Relaxed point defects in Mg3P2O8 (R-3m)

Each is one defect in a periodic cell, named by the atoms that it adds and removes. Nearby atoms may have rearranged, and its site needn't be the most stable one. Unless it was free, the lattice is the bulk crystal's, which may come from another functional.

P in place of one O atom (Mg24O63P17, charge +4, atomic moments summing to 0.6 μB), loosely relaxed in r2SCAN:
104
Lattice="-5.8475 3.376 8.5707 -5.8475 -3.376 -8.5707 0 -6.7521 8.5707" pbc="T T T"
Mg -4.334 -2.595 -6.197
O -5.873 -3.404 -5.354
P -5.858 -3.404 -3.751
O -5.851 -4.864 -3.315
O -7.156 -2.712 -3.328
O -4.593 -2.635 -3.335
Mg -7.308 -0.991 -2.464
Mg -4.451 -5.867 -2.277
Mg -2.925 -3.383 -2.098
O -5.895 -6.574 -1.135
O -4.605 -4.025 -1.081
O -5.9 -1.838 -1.088
O -8.729 -1.593 -1.061
O -7.136 -4.065 -1.031
O -2.925 -1.666 -1.044
P -5.868 -3.319 -0.594
P -5.79 -6.454 0.423
P -8.812 -1.605 0.498
P -2.913 -1.68 0.557
O -5.336 -7.984 0.664
O -7.449 -0.685 0.936
O -7.108 -6.028 1.003
O -4.58 -5.723 0.966
O -5.866 -3.281 1.002
O -2.902 -3.145 1.002
O -8.669 -3.013 1.014
O -4.183 -0.95 1.039
O -10.025 -0.886 1.036
O -1.638 -0.945 1.008
Mg -2.93 -6.687 2.098
Mg -1.463 -4.179 2.143
Mg -4.343 -4.113 2.135
Mg -0.025 -1.711 2.129
Mg -10.23 -4.219 2.177
Mg -7.279 -4.196 2.152
Mg -1.576 0.712 2.21
Mg -4.348 0.796 2.223
Mg -5.772 -1.707 2.25
Mg -7.419 0.934 3.042
O -7.048 -7.558 3.113
O -4.535 -7.465 3.146
O -5.855 -5.276 3.243
O -2.905 -5.046 3.222
O -8.739 -5.088 3.282
O -10.032 -2.487 3.261
O -7.468 -2.425 3.254
O -4.202 -2.432 3.272
O -1.663 -2.41 3.262
O -8.818 -0.306 3.312
O -2.956 -0.228 3.282
O -5.779 -0.046 3.323
P -5.821 -6.765 3.605
P -8.77 -1.78 3.741
P -2.934 -1.698 3.728
P -2.885 -5.052 4.812
P -8.785 -5.087 4.896
P -5.775 -0.055 4.926
O -5.829 -6.796 5.199
O -7.095 0.725 5.22
O -2.905 -6.514 5.289
O -10.062 -4.365 5.316
O -4.133 -4.277 5.25
O -1.622 -4.31 5.264
O -8.756 -1.734 5.33
O -2.954 -1.681 5.316
O -8.74 -6.557 5.351
O -7.538 -4.36 5.439
O -5.825 -1.51 5.372
O -4.531 0.707 5.368
Mg -5.731 -5.003 6.036
Mg -4.352 -7.591 6.349
Mg -0.08 -5.029 6.313
Mg -1.495 -2.505 6.325
Mg -4.408 2.505 6.374
Mg -1.438 -7.557 6.496
Mg -7.334 -2.539 6.465
Mg -4.366 -2.54 6.48
Mg -2.935 -0.034 6.491
O -10.206 -5.944 7.514
O -4.203 -5.768 7.508
O -2.925 -3.574 7.546
O -5.925 -3.523 7.479
O -7.11 -0.755 7.542
O -5.834 1.439 7.538
O -1.627 -5.751 7.554
O -4.555 -0.773 7.607
O -9.136 -3.665 7.688
P -2.917 -5.04 7.992
P -5.839 -0.022 8.01
P -9.707 -4.855 8.403
P -6.462 -6.439 8.526
P -5.958 -3.436 9.041
O -6.096 -5.062 9.503
O -7.199 -2.716 9.504
O -2.93 -5.086 9.596
O -4.668 -2.86 9.554
O -5.828 -0.021 9.607
O -8.87 -5.137 9.668
Mg -2.918 -3.413 10.71
O -4.611 -4.143 11.79
O -7.137 -3.974 11.8
O -5.805 -1.874 11.778
P -5.824 -3.322 12.263
O -5.845 -3.368 13.844

P in place of one Mg atom (Mg23O64P17, charge +3), loosely relaxed in r2SCAN:
104
Lattice="-5.8475 3.376 8.5707 -5.8475 -3.376 -8.5707 0 -6.7521 8.5707" pbc="T T T"
O -5.726 -3.373 -5.272
P -5.705 -3.43 -3.699
O -5.701 -4.868 -3.231
O -4.253 -2.709 -3.175
O -6.896 -2.622 -3.228
P -2.926 -3.377 -2.144
O -2.923 -1.902 -1.2
O -6.896 -4.131 -1.06
O -4.255 -4.044 -1.113
O -5.7 -1.886 -1.058
O -8.772 -1.73 -1.066
O -5.836 -6.758 -1.023
P -5.704 -3.324 -0.59
P -8.772 -1.735 0.546
P -5.85 -6.752 0.577
P -2.924 -1.755 0.64
O -5.854 -8.224 1.029
O -7.126 -6.018 1.011
O -4.578 -6.004 1.012
O -5.727 -3.381 0.983
O -8.772 -3.211 0.992
O -10.05 -1.013 1.001
O -7.495 -1.013 1.001
O -4.183 -0.984 0.968
O -1.664 -0.984 0.968
O -2.924 -3.203 1.061
Mg -2.924 -6.753 2.142
Mg -7.297 -4.271 2.1
Mg -5.848 -1.689 2.14
Mg -7.297 -9.236 2.18
Mg -4.392 -4.255 2.224
Mg -1.457 -4.256 2.226
O -8.771 -5.054 3.245
O -8.772 -0.174 3.22
O -7.127 -7.489 3.271
O -4.578 -7.503 3.271
O -5.854 -5.284 3.254
O -2.925 -5.067 3.278
O -10.033 -2.393 3.314
O -7.512 -2.393 3.314
O -4.202 -2.366 3.278
O -1.646 -2.366 3.278
O -2.924 -0.169 3.292
O -5.97 0.004 3.297
P -8.772 -1.623 3.641
P -5.85 -6.755 3.706
P -2.924 -1.646 3.735
P -8.772 -5.065 4.841
P -2.924 -5.045 4.872
P -5.989 -0.054 4.871
O -5.837 -6.747 5.306
O -8.771 -6.533 5.301
O -2.924 -6.517 5.313
O -10.039 -4.32 5.3
O -7.504 -4.32 5.3
O -4.201 -4.313 5.308
O -1.648 -4.311 5.309
O -2.925 -1.651 5.346
O -5.995 -1.491 5.341
O -4.798 0.753 5.343
O -7.438 0.664 5.397
O -8.771 -1.475 5.482
Mg -7.3 -7.552 6.418
Mg -10.242 -7.549 6.417
Mg -4.352 -7.497 6.394
Mg -1.496 -7.495 6.394
Mg -5.848 -5.064 6.425
Mg -0.001 -5.063 6.425
Mg -4.394 -2.577 6.439
Mg -1.455 -2.574 6.443
Mg -2.93 0.005 6.413
Mg -10.199 -2.632 6.458
Mg -7.344 -2.633 6.458
O -10.048 -5.815 7.545
O -7.495 -5.816 7.545
O -8.772 -3.612 7.54
O -5.86 -3.382 7.548
O -4.8 -0.755 7.509
O -7.442 -0.665 7.455
O -5.996 1.49 7.512
O -4.191 -5.81 7.553
O -1.657 -5.808 7.554
O -2.924 -3.596 7.553
P -8.771 -5.083 7.982
P -2.925 -5.064 8.012
P -5.989 0.053 7.982
P -5.845 -3.376 9.148
O -8.772 -5.062 9.576
O -2.924 -5.077 9.608
O -5.842 -4.848 9.599
O -7.117 -2.628 9.582
O -4.569 -2.641 9.582
O -5.97 -0.006 9.555
Mg -10.239 -5.875 10.628
Mg -7.304 -5.875 10.627
Mg -2.924 -3.377 10.712
Mg -4.399 -0.895 10.672
Mg -5.848 1.687 10.711
Mg -4.399 -5.859 10.752
O -7.117 -4.126 11.842
O -4.568 -4.113 11.843
O -5.841 -1.906 11.825
P -5.845 -3.378 12.276
O -5.859 -3.371 13.876

One Mg vacancy (Mg56O152P38, charge -2), relaxed in r2SCAN:
246
Lattice="-2.9237 5.0641 12.856 -11.6949 -6.7521 -4.2853 -2.9237 -11.8161 8.5707" pbc="T T T"
Mg -11.699 -8.443 -2.144
Mg -10.234 -5.925 -2.094
O -8.774 -6.971 -1.063
O -11.771 -6.775 -1.062
O -7.128 -4.107 -1.053
O -2.942 -1.689 -1.034
P -5.858 -3.388 -0.575
P -11.78 -6.745 0.554
P -2.947 -1.696 0.569
O -10.56 -5.981 0.941
O -6.983 -5.99 0.939
O -8.77 -8.486 0.965
O -11.77 -8.215 1.017
O -5.862 -3.402 1.018
O -8.773 -3.183 1.016
O -2.937 -3.165 1.014
O -1.676 -0.959 1.011
Mg -11.65 -11.764 2.12
Mg -10.208 -4.43 2.116
Mg -7.338 -4.438 2.11
Mg -4.39 -4.251 2.129
Mg -13.139 -14.329 2.153
Mg -13.151 -9.254 2.155
Mg -10.203 -9.068 2.174
Mg -7.333 -9.075 2.167
Mg -5.891 -1.741 2.164
O -1.677 -2.43 3.244
O -2.961 -0.235 3.238
O -13.318 -12.535 3.265
O -10.039 -12.535 3.257
O -8.768 -10.322 3.268
O -11.68 -10.104 3.266
O -13.081 -7.463 3.285
O -10.559 -7.516 3.345
O -6.981 -7.524 3.342
O -4.46 -7.471 3.283
O -11.775 -5.283 3.27
O -5.771 -5.291 3.266
O -2.898 -5.058 3.269
O -8.771 -5.02 3.318
O -10.05 -2.437 3.266
O -7.502 -2.439 3.266
O -4.217 -2.443 3.252
P -8.77 -11.786 3.703
P -11.78 -6.753 3.733
P -5.761 -6.76 3.73
P -8.775 -1.715 3.707
P -2.949 -1.7 3.701
P -11.684 -10.118 4.858
P -5.85 -10.12 4.853
P -8.768 -5.07 4.854
P -2.898 -5.052 4.868
P -5.862 -0.002 4.857
O -14.618 -16.661 5.306
O -13.343 -14.453 5.307
O -10.048 -14.452 5.299
O -8.773 -11.811 5.312
O -11.69 -11.589 5.316
O -12.957 -9.387 5.323
O -10.414 -9.398 5.336
O -7.119 -9.401 5.332
O -4.575 -9.391 5.318
O -11.767 -6.724 5.349
O -5.77 -6.731 5.346
O -8.767 -6.534 5.347
O -2.885 -6.518 5.331
O -13.38 -4.314 5.323
O -4.169 -4.322 5.325
O -1.63 -4.31 5.317
O -8.775 -1.694 5.316
O -2.949 -1.695 5.3
O -5.855 -1.467 5.315
O -1.386 0.718 5.286
O -10.045 -4.342 5.36
O -7.49 -4.342 5.358
Mg -11.695 -15.201 6.429
Mg -13.148 -12.662 6.437
Mg -10.232 -12.661 6.427
Mg -7.317 -12.658 6.418
Mg -14.602 -10.128 6.425
Mg -8.77 -10.12 6.426
Mg -10.228 -7.577 6.381
Mg -7.307 -7.58 6.378
Mg -4.367 -7.587 6.448
Mg -11.694 -5.056 6.432
Mg -5.843 -5.062 6.428
Mg -10.229 -2.553 6.422
Mg -7.316 -2.556 6.418
Mg -13.165 -2.528 6.431
Mg -4.381 -2.537 6.426
Mg -2.957 0.004 6.423
Mg -1.466 2.507 6.417
Mg -13.163 -7.588 6.451
O -13.346 -15.92 7.523
O -14.618 -13.729 7.545
O -8.775 -13.733 7.538
O -11.692 -13.51 7.543
O -7.121 -10.868 7.548
O -4.577 -10.862 7.546
O -5.846 -8.659 7.549
O -14.614 -8.442 7.548
O -8.767 -8.434 7.543
O -2.913 -8.437 7.545
O -11.705 -3.37 7.535
O -5.833 -3.378 7.542
O -10.427 -0.734 7.537
O -7.13 -0.737 7.543
O -4.589 -0.735 7.541
O -12.962 -10.865 7.551
O -10.417 -10.869 7.555
O -11.689 -8.663 7.555
O -13.366 -5.792 7.552
O -10.041 -5.806 7.568
O -7.487 -5.807 7.568
O -4.17 -5.793 7.558
O -8.764 -3.599 7.566
O -2.909 -3.587 7.555
O -2.959 1.701 7.553
P -14.615 -15.201 8.001
P -11.688 -10.131 8
P -5.851 -10.127 7.992
P -14.637 -5.06 7.999
P -8.765 -5.073 8
P -2.899 -5.057 8.001
P -5.859 0 7.989
P -8.769 -8.439 9.141
P -2.918 -8.441 9.148
P -11.701 -3.368 9.14
P -5.829 -3.381 9.141
P -11.696 -13.535 9.152
P -14.605 -8.441 9.15
P -2.95 1.7 9.15
O -14.614 -15.213 9.595
O -12.965 -12.784 9.596
O -10.426 -12.786 9.597
O -7.147 -12.786 9.59
O -11.692 -10.131 9.603
O -5.857 -10.131 9.595
O -14.603 -9.91 9.599
O -8.773 -9.91 9.594
O -13.335 -7.704 9.596
O -10.038 -7.706 9.603
O -7.493 -7.714 9.602
O -4.193 -7.706 9.594
O -14.633 -5.063 9.597
O -8.76 -5.071 9.605
O -2.904 -5.064 9.603
O -11.701 -4.842 9.573
O -5.824 -4.85 9.592
O -12.978 -2.634 9.572
O -10.424 -2.635 9.572
O -7.1 -2.649 9.587
O -4.556 -2.644 9.59
O -5.851 0.001 9.591
O -8.776 0.222 9.585
O -2.957 0.236 9.613
O -4.226 2.435 9.602
Mg -14.583 -13.552 10.737
Mg -13.147 -10.992 10.714
Mg -10.239 -10.993 10.708
Mg -7.326 -10.991 10.701
Mg -4.402 -10.982 10.692
Mg -11.686 -8.437 10.72
Mg -5.846 -8.448 10.72
Mg -13.149 -5.885 10.721
Mg -10.237 -5.887 10.718
Mg -7.3 -5.913 10.71
Mg -4.371 -5.914 10.714
Mg -8.772 -3.385 10.706
Mg -7.302 -0.853 10.689
Mg -4.385 -0.844 10.712
Mg -5.864 1.688 10.714
Mg -10.237 -0.864 10.758
O -11.698 -12.051 11.832
O -14.614 -11.826 11.829
O -8.784 -11.828 11.827
O -15.869 -9.182 11.831
O -13.332 -9.177 11.831
O -10.041 -9.18 11.83
O -7.502 -9.183 11.832
O -4.195 -9.178 11.822
O -14.61 -6.974 11.825
O -8.764 -6.975 11.828
O -5.839 -6.756 11.829
O -11.69 -6.747 11.824
O -12.975 -4.099 11.782
O -10.42 -4.1 11.78
O -7.086 -4.127 11.817
O -4.545 -4.123 11.823
O -5.813 -1.924 11.811
O -8.698 -1.717 11.79
O -7.508 0.946 11.816
O -4.215 0.955 11.835
O -2.947 3.161 11.833
P -14.602 -8.439 12.283
P -8.771 -8.441 12.28
P -11.697 -3.372 12.286
P -5.82 -3.389 12.274
P -14.617 -11.816 13.431
P -5.841 -6.754 13.433
P -11.69 -6.726 13.433
P -8.685 -1.688 13.407
O -14.625 -13.282 13.883
O -15.887 -11.074 13.879
O -13.347 -11.076 13.88
O -10.057 -11.08 13.88
O -7.52 -11.075 13.879
O -14.604 -8.429 13.883
O -8.774 -8.431 13.881
O -11.691 -8.206 13.879
O -5.852 -8.224 13.88
O -12.963 -6.002 13.874
O -10.414 -6.004 13.873
O -7.108 -6.012 13.879
O -4.562 -6.032 13.886
O -5.812 -3.39 13.872
O -8.691 -3.158 13.87
O -7.384 -0.977 13.854
O -4.181 -0.953 13.884
Mg -11.703 -11.82 14.99
Mg -13.15 -9.264 15.003
Mg -10.241 -9.266 14.996
Mg -7.32 -9.265 14.999
Mg -8.806 -6.705 14.974
Mg -7.304 -4.196 15.007
Mg -4.374 -4.239 14.997
Mg -5.813 -1.693 15.002
Mg -4.389 0.849 14.999
O -15.895 -12.543 16.109
O -14.615 -10.347 16.117
O -8.785 -10.347 16.111
O -11.696 -10.125 16.108
O -10.424 -7.472 16.115
O -7.131 -7.472 16.11
O -4.586 -7.493 16.117
O -5.841 -5.28 16.116
O -8.775 -5.044 16.116
P -14.619 -11.818 16.57
P -5.853 -6.751 16.563
P -11.7 -10.126 17.71
O -14.622 -11.823 18.167
O -10.426 -9.392 18.159
O -5.855 -6.748 18.167
O -8.771 -6.527 18.166
Mg -7.323 -7.59 19.282
Mg -5.847 -5.057 19.277
